Relaxed surfaces of In3GaSb4 (I-42m)

Miller indices refer to the conventional cell with roughly a = 6.5 Å, c = 13.0 Å. A slab's termination, or an adsorbate's site, needn't be the most stable one. Unless it was free, the lattice is the bulk crystal's, which may come from another functional.

A (102) slab with O added as an adsorbate (4 Ga, 12 In, 1 O and 16 Sb atoms), relaxed in r2SCAN+rVV10 with the first 16 atoms held:
33
Lattice="6.4193 0 0 0 18.1385 0 0 0 21.3273" pbc="T T F"
Sb 4.846 9.069 5.618
Sb 4.811 13.743 5.692
Sb 4.722 17.993 5.676
Sb 5.011 4.507 5.793
In 3.542 11.38 6.542
In 3.525 2.244 6.567
In 3.523 6.771 6.578
Ga 3.518 15.847 6.613
In 6.216 9.05 8.105
In 6.243 13.61 8.147
In 6.254 18.121 8.06
Ga 6.226 4.521 8.159
Sb 1.367 2.351 8.344
Sb 1.535 15.873 8.331
Sb 1.361 6.692 8.374
Sb 1.488 11.316 8.442
Sb 4.696 4.53 10.381
Sb 4.594 9.131 10.443
Sb 4.606 18.135 10.403
Sb 4.633 13.479 10.517
Ga 3.061 11.309 10.644
In 2.978 2.282 10.673
In 3.01 6.795 10.714
In 3.005 15.795 10.832
Ga 6.404 0.343 12.249
In 0.339 8.991 12.218
In 0.326 4.489 12.274
In 0.403 13.379 12.271
Sb 1.902 11.158 13.031
O 0.096 16.877 13.041
Sb 1.599 2.164 13.166
Sb 1.668 6.738 13.219
Sb 1.626 15.674 13.341

A (102) slab with O added as an adsorbate (4 Ga, 12 In, 1 O and 16 Sb atoms), relaxed in r2SCAN+rVV10 with the first 16 atoms held:
33
Lattice="6.4193 0 0 0 18.1385 0 0 0 21.3273" pbc="T T F"
Sb 4.846 9.069 5.618
Sb 4.811 13.743 5.692
Sb 4.722 17.993 5.676
Sb 5.011 4.507 5.793
In 3.542 11.38 6.542
In 3.525 2.244 6.567
In 3.523 6.771 6.578
Ga 3.518 15.847 6.613
In 6.216 9.05 8.105
In 6.243 13.61 8.147
In 6.254 18.121 8.06
Ga 6.226 4.521 8.159
Sb 1.367 2.351 8.344
Sb 1.535 15.873 8.331
Sb 1.361 6.692 8.374
Sb 1.488 11.316 8.442
Sb 4.418 9.155 10.348
Sb 4.736 4.521 10.388
Sb 4.619 13.492 10.486
Sb 4.75 18.101 10.496
Ga 3.005 11.376 10.642
In 3.053 2.232 10.672
In 2.991 6.732 10.712
In 3.056 15.847 10.769
O 5.329 9.217 12.06
Ga 0.324 18.118 12.199
In 0.355 4.452 12.31
In 0.343 13.554 12.293
In 0.817 9.055 12.699
Sb 1.617 2.077 13.124
Sb 2.096 11.504 13.123
Sb 1.51 15.974 13.146
Sb 1.918 6.562 13.322

A (102) slab with S added as an adsorbate (4 Ga, 12 In, 1 S and 16 Sb atoms), relaxed in r2SCAN+rVV10 with the first 16 atoms held:
33
Lattice="6.4193 0 0 0 18.1385 0 0 0 21.3273" pbc="T T F"
Sb 4.846 9.069 5.618
Sb 4.811 13.743 5.692
Sb 4.722 17.993 5.676
Sb 5.011 4.507 5.793
In 3.542 11.38 6.542
In 3.525 2.244 6.567
In 3.523 6.771 6.578
Ga 3.518 15.847 6.613
In 6.216 9.05 8.105
In 6.243 13.61 8.147
In 6.254 18.121 8.06
Ga 6.226 4.521 8.159
Sb 1.367 2.351 8.344
Sb 1.535 15.873 8.331
Sb 1.361 6.692 8.374
Sb 1.488 11.316 8.442
Sb 4.759 4.56 10.44
Sb 4.478 9.169 10.357
Sb 4.581 13.474 10.486
Sb 4.767 18.066 10.491
Ga 2.987 11.34 10.637
In 3.108 2.231 10.655
In 2.944 6.792 10.787
In 3.044 15.839 10.766
In 0.492 4.206 12.236
Ga 0.352 17.979 12.173
In 0.323 13.517 12.256
In 6.363 9.392 12.387
Sb 1.851 11.293 13.05
Sb 1.704 1.86 13.111
Sb 1.525 15.865 13.167
Sb 1.882 6.363 13.417
S 6.065 7.347 13.667

A (102) slab with S added as an adsorbate (4 Ga, 12 In, 1 S and 16 Sb atoms), relaxed in r2SCAN+rVV10 with the first 16 atoms held:
33
Lattice="6.4193 0 0 0 18.1385 0 0 0 21.3273" pbc="T T F"
Sb 4.846 9.069 5.618
Sb 4.811 13.743 5.692
Sb 4.722 17.993 5.676
Sb 5.011 4.507 5.793
In 3.542 11.38 6.542
In 3.525 2.244 6.567
In 3.523 6.771 6.578
Ga 3.518 15.847 6.613
In 6.216 9.05 8.105
In 6.243 13.61 8.147
In 6.254 18.121 8.06
Ga 6.226 4.521 8.159
Sb 1.367 2.351 8.344
Sb 1.535 15.873 8.331
Sb 1.361 6.692 8.374
Sb 1.488 11.316 8.442
Sb 4.806 4.554 10.381
Sb 4.57 9.116 10.466
Sb 4.575 13.49 10.487
Sb 4.706 18.049 10.477
In 3.16 2.271 10.556
In 2.989 6.747 10.742
Ga 3.034 11.298 10.665
In 2.987 15.816 10.77
In 0.318 9.061 12.268
In 0.321 13.614 12.259
Ga 0.016 18.102 12.439
In 0.146 4.46 12.599
S 2.478 2.851 12.888
Sb 1.804 11.348 13.025
Sb 1.648 6.765 13.241
Sb 1.487 16.03 13.165
Sb 0.406 2.06 14.055

A (102) slab with S added as an adsorbate (4 Ga, 12 In, 1 S and 16 Sb atoms), relaxed in r2SCAN+rVV10 with the first 16 atoms held:
33
Lattice="6.4193 0 0 0 18.1385 0 0 0 21.3273" pbc="T T F"
Sb 4.846 9.069 5.618
Sb 4.811 13.743 5.692
Sb 4.722 17.993 5.676
Sb 5.011 4.507 5.793
In 3.542 11.38 6.542
In 3.525 2.244 6.567
In 3.523 6.771 6.578
Ga 3.518 15.847 6.613
In 6.216 9.05 8.105
In 6.243 13.61 8.147
In 6.254 18.121 8.06
Ga 6.226 4.521 8.159
Sb 1.367 2.351 8.344
Sb 1.535 15.873 8.331
Sb 1.361 6.692 8.374
Sb 1.488 11.316 8.442
Sb 4.691 4.5 10.39
Sb 4.885 0 10.514
Sb 4.565 9.155 10.465
Sb 4.585 13.429 10.481
In 3.228 15.878 10.594
In 3.018 2.188 10.724
In 3.018 6.779 10.721
Ga 2.974 11.301 10.669
In 0.319 4.47 12.307
In 0.314 9.113 12.261
In 0.079 13.603 12.521
Ga 0.221 18.105 12.534
S 2.337 16.697 12.791
Sb 1.79 11.407 13.047
Sb 1.615 2.136 13.202
Sb 1.627 6.803 13.199
Sb 0.338 15.964 14.116

A (102) slab (4 Ga, 12 In and 16 Sb atoms), relaxed in r2SCAN+rVV10 with the first 16 atoms held:
32
Lattice="6.4193 0 0 0 18.1385 0 0 0 21.3273" pbc="T T F"
Sb 4.846 9.069 5.618
Sb 4.811 13.743 5.692
Sb 4.722 17.993 5.676
Sb 5.011 4.507 5.793
In 3.542 11.38 6.542
In 3.525 2.244 6.567
In 3.523 6.771 6.578
Ga 3.518 15.847 6.613
In 6.216 9.05 8.105
In 6.243 13.61 8.147
In 6.254 18.121 8.06
Ga 6.226 4.521 8.159
Sb 1.367 2.351 8.344
Sb 1.535 15.873 8.331
Sb 1.361 6.692 8.374
Sb 1.488 11.316 8.442
Sb 4.695 4.546 10.381
Sb 4.572 9.167 10.455
Sb 4.573 13.51 10.481
Sb 4.751 18.121 10.502
In 3.044 2.246 10.671
In 3.005 6.813 10.721
Ga 3.022 11.338 10.66
In 3.042 15.878 10.768
Ga 0.325 0.016 12.213
In 0.318 9.088 12.247
In 0.332 4.477 12.275
In 0.315 13.615 12.255
Sb 1.806 11.354 13.022
Sb 1.613 2.125 13.128
Sb 1.631 6.785 13.207
Sb 1.507 15.999 13.156

A (102) slab with C added as an adsorbate (1 C, 4 Ga, 12 In and 16 Sb atoms), relaxed in RPBE with the first 16 atoms held:
33
Lattice="6.6103 0 0 0 18.6848 0 0 0 21.5297" pbc="T T F"
Sb 4.988 9.349 5.64
Sb 4.94 14.161 5.707
Sb 4.855 18.543 5.703
Sb 5.147 4.649 5.813
In 3.637 11.727 6.546
In 3.62 2.321 6.583
In 3.621 6.981 6.586
Ga 3.61 16.331 6.632
In 6.445 18.673 8.137
Ga 6.426 4.665 8.223
In 6.419 9.331 8.172
In 6.439 14.019 8.203
Sb 1.416 2.422 8.42
Sb 1.416 6.903 8.443
Sb 1.574 16.353 8.397
Sb 1.544 11.665 8.51
Sb 4.892 4.64 10.511
Sb 4.776 9.404 10.585
Sb 4.888 18.679 10.624
Sb 4.701 13.887 10.709
In 3.14 2.322 10.815
In 3.197 6.972 10.814
Ga 3.027 11.572 10.877
In 3.158 16.341 10.872
In 0.576 9.135 12.178
Ga 0.326 0.17 12.35
C 1.694 11.088 12.28
In 0.375 4.654 12.467
In 0.133 14.502 12.7
Sb 1.659 2.26 13.338
Sb 1.835 6.913 13.397
Sb 1.67 16.776 13.352
Sb 0.569 11.864 13.788

A (102) slab with C added as an adsorbate (1 C, 4 Ga, 12 In and 16 Sb atoms), relaxed in RPBE with the first 16 atoms held:
33
Lattice="6.6103 0 0 0 18.6848 0 0 0 21.5297" pbc="T T F"
Sb 4.988 9.349 5.64
Sb 4.94 14.161 5.707
Sb 4.855 18.543 5.703
Sb 5.147 4.649 5.813
In 3.637 11.727 6.546
In 3.62 2.321 6.583
In 3.621 6.981 6.586
Ga 3.61 16.331 6.632
In 6.445 18.673 8.137
Ga 6.426 4.665 8.223
In 6.419 9.331 8.172
In 6.439 14.019 8.203
Sb 1.416 2.422 8.42
Sb 1.416 6.903 8.443
Sb 1.574 16.353 8.397
Sb 1.544 11.665 8.51
Sb 4.839 4.69 10.494
Sb 4.753 9.405 10.57
Sb 4.784 13.884 10.632
Sb 4.831 0.002 10.703
In 3.119 2.345 10.806
Ga 3.201 11.65 10.762
In 3.11 7.019 10.851
In 3.058 16.274 10.98
In 0.573 13.73 12.244
In 0.327 4.767 12.422
In 0.346 9.341 12.414
C 1.404 15.782 12.385
Ga 0.111 0.494 12.634
Sb 1.999 11.52 13.224
Sb 1.709 2.466 13.365
Sb 1.709 7.038 13.409
Sb 0.07 16.685 13.619

A (102) slab with C added as an adsorbate (1 C, 4 Ga, 12 In and 16 Sb atoms), relaxed in RPBE with the first 16 atoms held:
33
Lattice="6.6103 0 0 0 18.6848 0 0 0 21.5297" pbc="T T F"
Sb 4.988 9.349 5.64
Sb 4.94 14.161 5.707
Sb 4.855 18.543 5.703
Sb 5.147 4.649 5.813
In 3.637 11.727 6.546
In 3.62 2.321 6.583
In 3.621 6.981 6.586
Ga 3.61 16.331 6.632
In 6.445 18.673 8.137
Ga 6.426 4.665 8.223
In 6.419 9.331 8.172
In 6.439 14.019 8.203
Sb 1.416 2.422 8.42
Sb 1.416 6.903 8.443
Sb 1.574 16.353 8.397
Sb 1.544 11.665 8.51
Sb 4.91 4.694 10.529
Sb 4.759 9.461 10.572
Sb 4.721 13.893 10.587
Sb 4.842 18.634 10.715
In 3.198 7.035 10.805
Ga 3.126 11.662 10.796
In 3.074 2.368 10.918
In 3.123 16.306 10.879
In 0.604 4.897 12.265
C 1.516 2.876 12.413
In 0.351 9.37 12.417
In 0.311 13.844 12.397
Ga 0.108 18.191 12.654
Sb 1.887 11.633 13.231
Sb 1.842 7.145 13.398
Sb 1.629 16.165 13.383
Sb 0.211 1.983 13.689
